Relaxed structures from a DFT study of these cases:
- Mg in place of one Pt atom 1.0 Å below the Si-terminated PtSi(011) surface; axes b < a < c
- Mg in place of one Pt atom 4.0 Å below the Si-terminated PtSi(011) surface; axes b < a < c

They can include metastable forms, forms that only their symmetry keeps from distorting, and reference structures, such as a clean host or a free molecule. Many lattices were held, and may come from another functional. Learned potentials proposed many of the starting structures, and made any amorphous part.

A slab (1 Mg, 31 Pt and 32 Si atoms), relaxed in rev-vdW-DF2 with the first 20 atoms held:
64
Lattice="8.9815 0 0 -1.863 8.7861 0 0 0 24.9" pbc="T T F"
Si 0.197 2.176 5.5
Si 5.962 3.749 5.5
Si 3.756 6.569 5.5
Si 0.54 8.143 5.5
Pt 2.426 1.629 6.359
Pt 6.959 1.682 6.359
Pt 5.985 6.022 6.359
Pt 1.537 6.075 6.359
Pt -0.69 4.241 6.709
Pt 3.758 4.189 6.709
Pt -1.664 8.582 6.709
Pt 2.869 8.634 6.709
Si 4.755 2.121 7.567
Si 1.539 3.695 7.567
Si -0.667 6.514 7.567
Si 5.098 8.088 7.567
Si 1.659 0.991 8.597
Si 7.425 2.565 8.597
Si 5.218 5.384 8.597
Si 2.002 6.958 8.597
Pt 3.855 0.474 9.504
Pt 8.393 0.523 9.526
Pt 2.986 4.911 9.538
Pt 7.417 4.876 9.494
Pt 5.214 3.03 9.834
Pt 0.721 3.076 9.769
Pt -0.224 7.431 9.79
Pt 4.291 7.484 9.792
Si 2.969 2.553 10.635
Si 0.754 5.351 10.631
Si 6.531 6.967 10.645
Si 6.181 0.955 10.733
Si -0.161 1.424 11.742
Si 6.584 4.25 11.71
Si 1.193 8.648 11.724
Si 3.424 5.834 11.753
Pt -0.172 3.731 12.491
Pt 4.424 3.735 12.632
Pt 3.394 8.149 12.586
Pt -1.016 8.153 12.57
Pt 2.133 1.927 12.826
Pt 1.206 6.287 12.833
Pt 5.697 6.353 12.81
Pt 6.695 1.832 13.036
Si 4.396 1.458 13.733
Si 2.101 4.174 13.684
Si -1.038 5.85 13.7
Si 5.779 8.561 13.976
Si 7.908 3.211 14.795
Si 4.713 4.665 14.918
Si 2.419 7.537 14.88
Si 0.998 0.349 14.958
Pt 4.677 7.071 15.545
Pt 1.137 2.666 15.591
Pt 0.19 6.999 15.599
Pt 5.743 2.544 15.726
Pt 3.353 0.89 15.772
Pt 2.456 5.181 15.784
Pt 6.931 5.268 15.782
Si 6.813 7.679 16.577
Si 5.591 0.282 16.659
Si 3.425 3.134 16.817
Si 0.188 4.729 16.764
Mg 8.122 1.537 17.026

A slab (1 Mg, 31 Pt and 32 Si atoms), relaxed in rev-vdW-DF2 with the first 20 atoms held:
64
Lattice="8.9815 0 0 -1.863 8.7861 0 0 0 24.9" pbc="T T F"
Si 0.197 2.176 5.5
Si 5.962 3.749 5.5
Si 3.756 6.569 5.5
Si 0.54 8.143 5.5
Pt 2.426 1.629 6.359
Pt 6.959 1.682 6.359
Pt 5.985 6.022 6.359
Pt 1.537 6.075 6.359
Pt -0.69 4.241 6.709
Pt 3.758 4.189 6.709
Pt -1.664 8.582 6.709
Pt 2.869 8.634 6.709
Si 4.755 2.121 7.567
Si 1.539 3.695 7.567
Si -0.667 6.514 7.567
Si 5.098 8.088 7.567
Si 1.659 0.991 8.597
Si 7.425 2.565 8.597
Si 5.218 5.384 8.597
Si 2.002 6.958 8.597
Pt 3.874 0.44 9.516
Pt 8.363 0.516 9.464
Pt 7.443 4.842 9.452
Pt 2.96 4.917 9.469
Pt 0.734 3.061 9.802
Pt 5.184 3.063 9.819
Pt -0.255 7.437 9.798
Pt 4.331 7.423 9.91
Si 6.148 0.948 10.609
Si 2.973 2.552 10.64
Si 0.735 5.344 10.619
Si 6.568 6.894 10.735
Si -0.189 1.482 11.681
Si 6.609 4.416 11.739
Si 3.31 5.869 11.674
Si 1.159 8.647 11.74
Pt -0.099 3.727 12.584
Pt -1.193 8.181 12.62
Pt 6.54 2.054 12.725
Pt 4.355 3.942 12.699
Pt 3.437 8.132 12.697
Pt 2.175 1.914 12.822
Pt 1.173 6.351 12.794
Mg 5.475 6.328 13.219
Si 7.488 0.044 13.683
Si 4.393 1.514 13.748
Si -0.989 5.855 13.689
Si 2.076 4.207 13.75
Si 1.156 0.332 14.915
Si 7.92 3.127 14.885
Si 2.536 7.534 14.95
Si 4.649 4.643 15.144
Pt 1.212 2.662 15.608
Pt 0.248 6.997 15.609
Pt 5.677 2.562 15.661
Pt 6.964 5.249 15.744
Pt 3.411 0.85 15.824
Pt 4.769 7.023 15.77
Pt 7.884 0.816 15.857
Pt 2.417 5.22 15.885
Si 5.628 0.333 16.821
Si 0.174 4.71 16.787
Si 7.044 7.521 16.775
Si 3.375 3.092 16.879
